Relaxed structures from a DFT study of these cases:
- the reaction Ru(PhEt)(Et-chd) → Ru(PhEt)* + Et-chd* (Ru(PhEt)(Et-chd) = (1-ethyl-1,4-cyclohexadiene)(ethylbenzene)ruthenium) at a full inhibitor layer of aniline (bound by aniline → C6H6N* + ½ H2; 1.9 per nm²), less one molecule per cell, on bare Ru(0001)
- (1-ethyl-1,4-cyclohexadiene)(ethylbenzene)ruthenium adsorbed on a full inhibitor layer of aniline (bound by aniline → C6H6N* + ½ H2; 1.9 per nm²), less one molecule per cell, on bare Ru(0001)
- the reaction [C6H6N]* + Ru(PhEt)(Et-chd) → [C6H6N]Ru(PhEt)* + Et-chd (Ru(PhEt)(Et-chd) = (1-ethyl-1,4-cyclohexadiene)(ethylbenzene)ruthenium) at a full inhibitor layer of aniline (bound by aniline → C6H6N* + ½ H2; 1.9 per nm²), less one molecule per cell, on bare Ru(0001)
- the reaction Ru(PhEt)(Et-chd) → Ru(PhEt)* + Et-chd* (Ru(PhEt)(Et-chd) = (1-ethyl-1,4-cyclohexadiene)(ethylbenzene)ruthenium) at a full inhibitor layer of aniline (bound by aniline → C6H6N* + ½ H2; 1.9 per nm²) on bare Ru(0001)
- the reaction [C6H6N]* + Ru(PhEt)(Et-chd) → [C6H6N]Ru(PhEt)* + Et-chd (Ru(PhEt)(Et-chd) = (1-ethyl-1,4-cyclohexadiene)(ethylbenzene)ruthenium) at a full inhibitor layer of aniline (bound by aniline → C6H6N* + ½ H2; 1.9 per nm²) on bare Ru(0001)
- (1-ethyl-1,4-cyclohexadiene)(ethylbenzene)ruthenium adsorbed on a full inhibitor layer of aniline (bound by aniline → C6H6N* + ½ H2; 1.9 per nm²) on bare Ru(0001)

They can include metastable forms and reference structures, such as a clean host or a free molecule. Learned potentials proposed many of the starting structures, and made any amorphous part.

A slab (C20H22N2Ru101), relaxed in r2SCAN+rVV10 with the first 50 atoms held:
145
Lattice="13.485 0 0 -6.7425 11.6784 0 0 0 27.5" pbc="T T F"
Ru 0 1.557 6
Ru 2.697 1.557 6
Ru 5.394 1.557 6
Ru 8.091 1.557 6
Ru 10.788 1.557 6
Ru -1.349 3.893 6
Ru 1.348 3.893 6
Ru 4.045 3.893 6
Ru 6.742 3.893 6
Ru 9.439 3.893 6
Ru -2.697 6.229 6
Ru 0 6.229 6
Ru 2.697 6.229 6
Ru 5.394 6.229 6
Ru 8.091 6.229 6
Ru -4.046 8.564 6
Ru -1.349 8.564 6
Ru 1.348 8.564 6
Ru 4.045 8.564 6
Ru 6.742 8.564 6
Ru -5.394 10.9 6
Ru -2.697 10.9 6
Ru 0 10.9 6
Ru 2.697 10.9 6
Ru 5.394 10.9 6
Ru 1.348 0.779 8.126
Ru 4.045 0.779 8.126
Ru 6.742 0.779 8.126
Ru 9.439 0.779 8.126
Ru 12.136 0.779 8.126
Ru 0 3.114 8.126
Ru 2.697 3.114 8.126
Ru 5.394 3.114 8.126
Ru 8.091 3.114 8.126
Ru 10.788 3.114 8.126
Ru -1.349 5.45 8.126
Ru 1.348 5.45 8.126
Ru 4.045 5.45 8.126
Ru 6.742 5.45 8.126
Ru 9.439 5.45 8.126
Ru -2.697 7.786 8.126
Ru 0 7.786 8.126
Ru 2.697 7.786 8.126
Ru 5.394 7.786 8.126
Ru 8.091 7.786 8.126
Ru -4.046 10.121 8.126
Ru -1.349 10.121 8.126
Ru 1.348 10.121 8.126
Ru 4.045 10.121 8.126
Ru 6.742 10.121 8.126
Ru 10.794 1.55 10.249
Ru 1.351 3.895 10.245
Ru 4.05 3.885 10.246
Ru 6.743 3.885 10.247
Ru 9.446 3.899 10.235
Ru 5.388 6.229 10.225
Ru -1.35 8.552 10.248
Ru 1.35 8.559 10.245
Ru 4.038 8.562 10.239
Ru 6.744 8.56 10.246
Ru -2.7 10.908 10.235
Ru 0.002 10.908 10.243
Ru 2.701 10.912 10.249
Ru 5.402 10.903 10.245
Ru -0.001 1.562 10.261
Ru 2.694 1.557 10.251
Ru 5.4 1.552 10.274
Ru 8.108 1.565 10.256
Ru -1.34 3.892 10.258
Ru -2.698 6.226 10.263
Ru 0.007 6.219 10.257
Ru 2.7 6.228 10.251
Ru 8.089 6.232 10.259
Ru -4.044 8.561 10.261
Ru -5.39 10.903 10.255
Ru 1.323 0.819 12.305
Ru 9.487 0.754 12.343
Ru 12.152 0.761 12.302
Ru 0.011 3.115 12.309
Ru 2.662 3.135 12.285
Ru 5.393 3.114 12.298
Ru 8.104 3.144 12.314
Ru 10.813 3.12 12.304
Ru 1.326 5.435 12.299
Ru 6.759 5.432 12.307
Ru 9.473 5.415 12.289
Ru -1.348 5.459 12.31
Ru -2.678 7.731 12.303
Ru 0.029 7.755 12.291
Ru 2.667 7.814 12.315
Ru 5.368 7.847 12.322
Ru -4.044 10.121 12.346
Ru -1.33 10.077 12.293
Ru 1.384 10.061 12.269
Ru 4.03 10.181 12.283
Ru 6.723 10.163 12.284
Ru 4.024 0.82 12.387
Ru 6.801 0.77 12.376
Ru 4.035 5.427 12.36
Ru 8.097 7.788 12.353
N 6.809 0.183 14.391
C 6.565 5.625 14.444
C 6.695 7.069 14.432
C 4.21 7.236 14.398
C -1.267 11.477 14.447
C 3.05 0.269 14.481
C 4.398 0.752 14.519
C 5.257 5.02 14.477
C 4.075 5.806 14.511
N 7.907 7.696 14.485
C 5.495 7.876 14.453
C -2.912 9.611 14.461
C -1.542 10.062 14.459
C -3.991 10.531 14.508
H 0.634 11.019 14.502
Ru 8.179 1.765 14.553
H 10.998 2.922 14.692
H 8.625 7.012 14.73
H 3.337 7.843 14.652
H -3.103 8.578 14.744
H 2.26 0.953 14.784
H 5.201 3.975 14.776
H 7.391 5.057 14.842
H 5.583 8.89 14.829
H 4.624 1.743 14.896
H 3.153 5.394 14.902
H -0.778 9.397 14.85
H -4.95 10.19 14.881
H 9.218 4.535 15.225
C 10.129 2.597 15.267
H 10.792 0.532 15.438
C 9.112 3.519 15.588
C 10.03 1.251 15.713
C 7.998 3.134 16.379
C 8.929 0.874 16.499
H 7.232 3.856 16.627
C 7.886 1.796 16.816
H 2.074 11.515 16.796
H 5.2 2.697 16.898
H 6.304 0.413 17.1
C 6.704 1.298 17.606
C 5.589 2.305 17.84
H 4.76 1.833 18.367
H 5.928 3.151 18.44
H 7.081 0.939 18.571
